Relaxed structures: P42/mbc PdSe(001) on P-43m Cu3TaTe4(100)

1 cell of PdSe(001) on 4 of Cu3TaTe4(100), with [100] along [001]; the film is strained by +1.4% and +1.4% in the plane and −1.6% along its normal. The learned potential PET-MAD placed the film on the substrate, for up to three pairs of terminations. DFT then relaxed up to 6 Å on each side of the interface, with the rest of the substrate held and the rest of the film rigid, and the same atoms of each slab alone.

The interface (48 Cu, 84 Pd, 84 Se, 16 Ta and 64 Te atoms), relaxed in r2SCAN+rVV10:
296
Lattice="0 11.8146 0 -11.8146 0 0 0 0 60.48" pbc="T T F"
Cu -2.958 2.953 6.788
Cu -2.958 8.86 6.788
Te -10.353 1.448 7.81
Te -7.371 4.462 7.816
Te -10.353 7.355 7.81
Te -7.371 10.37 7.816
Te -4.544 1.39 7.859
Te -1.373 4.515 7.859
Te -4.544 7.298 7.859
Te -1.373 10.423 7.859
Cu -2.961 -0.001 9.378
Cu -11.797 2.9 9.376
Ta -8.864 2.954 9.351
Cu -5.928 3.001 9.378
Ta -2.958 2.953 9.417
Cu -8.869 5.906 9.366
Cu -2.961 5.907 9.378
Cu -11.797 8.807 9.376
Ta -8.864 8.861 9.351
Cu -5.928 8.909 9.378
Ta -2.958 8.86 9.417
Cu -8.869 11.813 9.366
Te -7.33 1.423 10.905
Te -1.429 1.41 10.918
Te -10.402 4.48 10.908
Te -4.487 4.492 10.921
Te -7.33 7.33 10.905
Te -1.429 7.317 10.918
Te -10.402 10.387 10.908
Te -4.487 10.399 10.921
Cu -8.861 2.954 12.327
Cu -2.954 2.954 12.327
Cu -8.861 8.861 12.327
Cu -2.954 8.861 12.327
Te -10.391 1.424 13.751
Te -4.484 1.424 13.751
Te -7.331 4.484 13.751
Te -1.424 4.484 13.751
Te -10.391 7.331 13.751
Te -4.484 7.331 13.751
Te -7.331 10.391 13.751
Te -1.424 10.391 13.751
Cu -8.861 0 15.281
Cu -2.954 0 15.281
Ta -8.861 2.954 15.281
Cu -5.907 2.954 15.281
Ta -2.954 2.954 15.281
Cu 0 2.954 15.281
Cu -8.861 5.907 15.281
Cu -2.954 5.907 15.281
Ta -8.861 8.861 15.281
Cu -5.907 8.861 15.281
Ta -2.954 8.861 15.281
Cu 0 8.861 15.281
Te -7.331 1.424 16.811
Te -1.424 1.424 16.811
Te -10.391 4.484 16.811
Te -4.484 4.484 16.811
Te -7.331 7.331 16.811
Te -1.424 7.331 16.811
Te -10.391 10.391 16.811
Te -4.484 10.391 16.811
Cu -8.861 2.954 18.235
Cu -2.954 2.954 18.235
Cu -8.861 8.861 18.235
Cu -2.954 8.861 18.235
Te -10.391 1.424 19.658
Te -4.484 1.424 19.658
Te -7.331 4.484 19.658
Te -1.424 4.484 19.658
Te -10.391 7.331 19.658
Te -4.484 7.331 19.658
Te -7.331 10.391 19.658
Te -1.424 10.391 19.658
Cu -8.861 0 21.188
Cu -2.954 0 21.188
Ta -8.861 2.954 21.188
Cu -5.907 2.954 21.188
Ta -2.954 2.954 21.188
Cu 0 2.954 21.188
Cu -8.861 5.907 21.188
Cu -2.954 5.907 21.188
Ta -8.861 8.861 21.188
Cu -5.907 8.861 21.188
Ta -2.954 8.861 21.188
Cu 0 8.861 21.188
Te -7.331 1.424 22.718
Te -1.424 1.424 22.718
Te -10.391 4.484 22.718
Te -4.484 4.484 22.718
Te -7.331 7.331 22.718
Te -1.424 7.331 22.718
Te -10.391 10.391 22.718
Te -4.484 10.391 22.718
Cu -8.861 2.954 24.142
Cu -2.954 2.954 24.142
Cu -8.861 8.861 24.142
Cu -2.954 8.861 24.142
Te -4.498 1.411 25.482
Te -7.356 4.538 25.532
Te -1.398 4.457 25.542
Te -4.492 7.304 25.536
Te -7.318 10.395 25.523
Te -10.344 1.419 25.61
Te -10.432 7.36 25.568
Te -1.378 10.311 25.597
Ta -2.943 2.904 27.037
Cu -5.858 3.011 26.963
Cu -2.962 5.86 27.034
Cu -5.921 8.848 27.024
Cu -2.982 11.773 26.98
Cu -8.693 0.077 27.104
Cu -11.81 2.939 27.107
Ta -8.859 3.027 27.107
Cu -8.92 5.921 27.061
Ta -2.98 8.826 27.115
Ta -8.873 8.893 27.072
Cu -0.053 8.747 27.245
Te -1.437 1.317 28.536
Te -7.342 7.299 28.545
Te -4.525 10.405 28.51
Te -10.412 10.559 28.526
Te -7.238 1.58 28.636
Te -4.455 4.436 28.593
Te -10.45 4.519 28.621
Te -1.6 7.272 28.733
Cu -8.956 8.725 29.862
Cu -8.879 3.077 30.037
Pd -3 2.781 30.078
Pd -11.589 8.817 30.084
Pd -8.38 11.321 30.105
Pd -5.59 0.244 30.346
Se -9.283 1.321 31.648
Se -3.401 4.597 31.745
Se -6.019 6.876 31.711
Se -10.987 7.015 31.689
Se -8.292 4.696 31.758
Se -0.168 10.583 31.791
Se -2.375 1.147 31.883
Pd -8.521 7.16 31.934
Se -5.021 10.254 31.869
Pd -11.703 1.259 31.953
Se -11.813 3.706 31.997
Pd -5.848 4.45 32.014
Se -2.578 7.985 32.011
Se -8.467 9.701 32.05
Pd -2.601 10.448 32.031
Se -5.857 1.948 32.094
Pd -9.927 4.155 33.516
Pd -4.484 7.533 33.496
Pd -10.396 10.045 33.537
Pd -7.723 1.473 33.59
Pd -3.988 1.644 33.627
Pd -1.835 4.185 33.584
Pd -0.74 7.443 33.566
Pd -6.65 10.227 33.656
Se -11.767 3.731 35.119
Se -2.616 7.953 35.098
Se -5.894 2.047 35.158
Se -8.537 9.635 35.154
Se -2.382 1.064 35.325
Pd -11.752 1.259 35.281
Pd -5.881 4.523 35.276
Se -8.334 4.709 35.275
Se -6.079 6.984 35.261
Pd -8.537 7.165 35.285
Pd -2.61 10.425 35.264
Se -0.158 10.616 35.285
Se -9.303 1.241 35.47
Se -3.411 4.542 35.464
Se -11 7.143 35.471
Se -5.07 10.452 35.499
Pd -5.651 0.467 37.03
Pd -2.98 2.673 37.03
Pd -8.887 3.108 37.03
Pd -11.558 5.313 37.029
Pd -2.85 6.375 37.029
Pd -5.519 8.58 37.03
Pd -11.427 9.016 37.03
Pd -8.757 11.221 37.029
Se -9.312 1.238 38.592
Se -3.405 4.542 38.592
Se -11.003 7.146 38.591
Se -5.095 10.45 38.592
Se -2.424 1.065 38.759
Pd -11.782 1.266 38.759
Pd -5.875 4.515 38.759
Se -8.332 4.716 38.759
Se -6.076 6.972 38.758
Pd -8.533 7.173 38.759
Pd -2.625 10.423 38.758
Se -0.168 10.624 38.759
Se -5.902 2.045 38.925
Se -11.808 3.736 38.925
Se -2.598 7.953 38.925
Se -8.505 9.643 38.925
Pd -7.734 1.489 40.487
Pd -4.032 1.62 40.488
Pd -9.939 4.16 40.488
Pd -1.826 4.291 40.487
Pd -0.766 7.397 40.487
Pd -4.467 7.527 40.487
Pd -10.375 10.067 40.487
Pd -6.673 10.198 40.487
Se -5.902 2.045 42.049
Se -11.809 3.736 42.049
Se -2.598 7.953 42.049
Se -8.505 9.643 42.049
Se -2.424 1.065 42.217
Pd -11.782 1.266 42.217
Pd -5.875 4.515 42.216
Se -8.332 4.716 42.217
Se -6.076 6.972 42.216
Pd -8.533 7.173 42.217
Pd -2.625 10.423 42.216
Se -0.168 10.623 42.216
Se -9.312 1.239 42.383
Se -3.405 4.542 42.383
Se -11.003 7.146 42.383
Se -5.095 10.449 42.383
Pd -5.651 0.467 43.945
Pd -2.98 2.673 43.945
Pd -8.887 3.108 43.945
Pd -11.558 5.313 43.945
Pd -2.85 6.375 43.945
Pd -5.519 8.58 43.945
Pd -11.427 9.016 43.945
Pd -8.757 11.221 43.945
Se -9.312 1.238 45.507
Se -3.405 4.542 45.507
Se -11.003 7.146 45.507
Se -5.095 10.45 45.507
Se -2.424 1.065 45.674
Pd -11.782 1.266 45.674
Pd -5.875 4.515 45.674
Se -8.332 4.716 45.674
Se -6.076 6.972 45.674
Pd -8.533 7.173 45.674
Pd -2.625 10.423 45.674
Se -0.168 10.624 45.674
Se -5.902 2.045 45.841
Se -11.808 3.736 45.841
Se -2.598 7.953 45.84
Se -8.505 9.643 45.841
Pd -7.734 1.489 47.402
Pd -4.032 1.62 47.403
Pd -9.939 4.16 47.403
Pd -1.826 4.291 47.402
Pd -0.766 7.397 47.403
Pd -4.467 7.527 47.402
Pd -10.375 10.067 47.403
Pd -6.673 10.198 47.403
Se -5.904 2.044 48.949
Se -11.808 3.681 48.909
Se -2.601 8.006 48.909
Se -8.502 9.644 48.946
Se -2.423 1.087 49.129
Pd -5.885 4.505 49.115
Pd -8.518 7.182 49.117
Se -0.168 10.598 49.139
Pd -11.769 1.244 49.151
Se -3.411 4.563 49.24
Se -8.343 4.722 49.16
Se -6.063 6.967 49.162
Se -10.994 7.125 49.24
Pd -2.637 10.441 49.158
Se -9.292 1.271 49.328
Se -5.117 10.422 49.329
Pd -11.485 5.201 50.746
Pd -2.912 6.484 50.746
Pd -5.673 0.479 50.839
Pd -2.957 2.717 50.833
Pd -11.437 8.965 50.841
Pd -8.724 11.214 50.831
Pd -8.863 3.143 50.946
Pd -5.55 8.55 50.949
Se -3.449 4.687 52.324
Se -10.9 6.994 52.317
Pd -2.711 10.424 52.341
Pd -11.677 1.255 52.357
Pd -8.441 7.207 52.443
Se -9.232 1.189 52.455
Pd -5.912 4.478 52.459
Se -5.152 10.504 52.454
Se -2.346 1.043 52.568
Se -2.885 8.023 52.65
Se -0.222 10.636 52.589
Se -6.14 2 52.706
Se -11.506 3.661 52.65
Se -8.218 9.689 52.681
Se -8.318 4.727 52.761
Se -6.042 6.957 52.772
Pd -3.958 2.611 53.441
Pd -10.391 9.08 53.427
Pd -1.598 4.567 53.75
Pd -0.942 7.172 53.73

The strained slab of P42/mbc PdSe(001) alone (84 Pd and 84 Se atoms), relaxed in r2SCAN+rVV10:
168
Lattice="0 11.8146 0 -11.8146 0 0 0 0 35.84" pbc="T T F"
Pd -10.604 8.813 6.443
Pd -3.926 2.939 6.744
Pd -4.644 0.355 6.856
Se -6.256 2.13 6.881
Se -9.28 1.415 7.248
Se -8.306 4.681 7.231
Se -6.204 6.947 7.188
Se -5.172 9.906 7.223
Pd -7.321 11.652 7.156
Se -0.213 10.609 7.275
Se -2.363 1.106 7.355
Se -11.12 6.69 7.359
Se -11.806 3.77 7.545
Pd -8.66 7.048 7.535
Se -2.518 7.899 7.488
Se -8.576 9.589 7.532
Pd -11.672 1.265 7.63
Se -3.372 5.088 7.557
Pd -2.701 10.333 7.612
Pd -5.855 4.631 7.751
Pd -9.86 4.152 9.046
Pd -4.534 7.476 8.975
Pd -7.709 1.803 9.079
Pd -10.422 10.096 9.109
Pd -3.818 1.686 9.178
Pd -1.76 4.334 9.215
Pd -0.799 7.331 9.169
Pd -6.63 9.88 9.182
Se -5.79 2.072 10.631
Se -2.683 7.937 10.629
Se -11.702 3.706 10.674
Se -8.569 9.614 10.698
Pd -11.724 1.244 10.784
Pd -5.828 4.525 10.834
Se -8.296 4.696 10.83
Se -6.083 6.983 10.817
Pd -8.553 7.147 10.822
Pd -2.639 10.394 10.81
Se -0.182 10.603 10.839
Se -2.359 1.02 10.923
Se -9.239 1.256 10.995
Se -11.014 7.132 11.035
Se -5.088 10.431 11.033
Se -3.367 4.545 11.054
Pd -5.643 0.465 12.581
Pd -2.972 2.671 12.581
Pd -8.879 3.105 12.581
Pd -11.55 5.311 12.58
Pd -2.842 6.373 12.58
Pd -5.511 8.578 12.581
Pd -11.419 9.013 12.581
Pd -8.749 11.219 12.58
Se -9.304 1.236 14.143
Se -3.397 4.54 14.143
Se -10.995 7.144 14.142
Se -5.087 10.447 14.142
Se -2.416 1.063 14.31
Pd -11.774 1.264 14.309
Pd -5.867 4.513 14.31
Se -8.324 4.714 14.31
Se -6.068 6.97 14.309
Pd -8.525 7.171 14.31
Pd -2.617 10.421 14.309
Se -0.16 10.621 14.309
Se -5.894 2.043 14.476
Se -11.801 3.734 14.476
Se -2.59 7.95 14.476
Se -8.498 9.641 14.476
Pd -7.726 1.487 16.038
Pd -4.024 1.618 16.038
Pd -9.931 4.158 16.038
Pd -1.819 4.288 16.038
Pd -0.758 7.395 16.038
Pd -4.459 7.525 16.038
Pd -10.367 10.065 16.038
Pd -6.665 10.196 16.038
Se -5.894 2.043 17.6
Se -11.801 3.733 17.6
Se -2.59 7.95 17.6
Se -8.498 9.641 17.6
Se -2.416 1.063 17.768
Pd -11.774 1.263 17.768
Pd -5.867 4.513 17.767
Se -8.324 4.714 17.768
Se -6.068 6.97 17.767
Pd -8.525 7.171 17.768
Pd -2.617 10.421 17.767
Se -0.16 10.621 17.767
Se -9.304 1.237 17.934
Se -3.397 4.54 17.934
Se -10.995 7.144 17.934
Se -5.087 10.447 17.934
Pd -5.643 0.465 19.496
Pd -2.972 2.671 19.496
Pd -8.879 3.105 19.496
Pd -11.55 5.311 19.495
Pd -2.842 6.373 19.495
Pd -5.511 8.578 19.496
Pd -11.419 9.013 19.496
Pd -8.749 11.219 19.496
Se -9.304 1.236 21.058
Se -3.397 4.54 21.058
Se -10.995 7.144 21.058
Se -5.087 10.447 21.058
Se -2.416 1.063 21.225
Pd -11.774 1.264 21.225
Pd -5.867 4.513 21.225
Se -8.324 4.714 21.225
Se -6.068 6.97 21.225
Pd -8.525 7.171 21.225
Pd -2.617 10.421 21.224
Se -0.16 10.621 21.225
Se -5.894 2.043 21.392
Se -11.801 3.734 21.392
Se -2.59 7.95 21.391
Se -8.498 9.641 21.392
Pd -7.726 1.487 22.953
Pd -4.024 1.618 22.954
Pd -9.931 4.158 22.954
Pd -1.819 4.288 22.953
Pd -0.758 7.395 22.953
Pd -4.459 7.525 22.953
Pd -10.367 10.065 22.953
Pd -6.665 10.196 22.953
Se -5.897 2.041 24.5
Se -11.8 3.679 24.46
Se -2.593 8.004 24.46
Se -8.494 9.642 24.497
Se -2.415 1.085 24.68
Pd -11.761 1.242 24.702
Pd -5.877 4.503 24.666
Se -8.335 4.72 24.711
Se -6.055 6.965 24.713
Pd -8.51 7.179 24.667
Pd -2.629 10.439 24.709
Se -0.16 10.596 24.69
Se -3.403 4.561 24.791
Se -10.986 7.123 24.79
Se -9.285 1.269 24.879
Se -5.109 10.42 24.88
Pd -11.477 5.199 26.297
Pd -2.904 6.482 26.297
Pd -5.665 0.477 26.39
Pd -2.949 2.714 26.384
Pd -11.429 8.963 26.392
Pd -8.716 11.212 26.382
Pd -8.855 3.141 26.497
Pd -5.542 8.548 26.5
Pd -11.669 1.253 27.908
Se -3.441 4.685 27.875
Se -10.892 6.992 27.868
Pd -2.703 10.422 27.892
Se -9.224 1.186 28.006
Pd -5.904 4.476 28.01
Pd -8.434 7.205 27.993
Se -5.144 10.502 28.005
Se -2.338 1.04 28.119
Se -0.214 10.634 28.14
Se -11.498 3.659 28.201
Se -2.878 8.021 28.201
Se -8.21 9.686 28.232
Se -6.133 1.998 28.257
Se -8.31 4.725 28.312
Se -6.034 6.954 28.323
Pd -3.951 2.609 28.992
Pd -10.383 9.078 28.978
Pd -1.59 4.565 29.301
Pd -0.934 7.17 29.281
